Relaxed crystal structures

Cu2HgSnTe4 (I-42m), relaxed in HSE06+D3:
{"group": "I-42m", "cell": {"a": 6.162, "c": 12.135}, "sites": [["Cu", "4d", 0, 0.5, 0.25], ["Hg", "2a", 0, 0, 0], ["Sn", "2b", 0, 0, 0.5], ["Te", "8i", 0.2469, 0.2469, 0.3595]]}
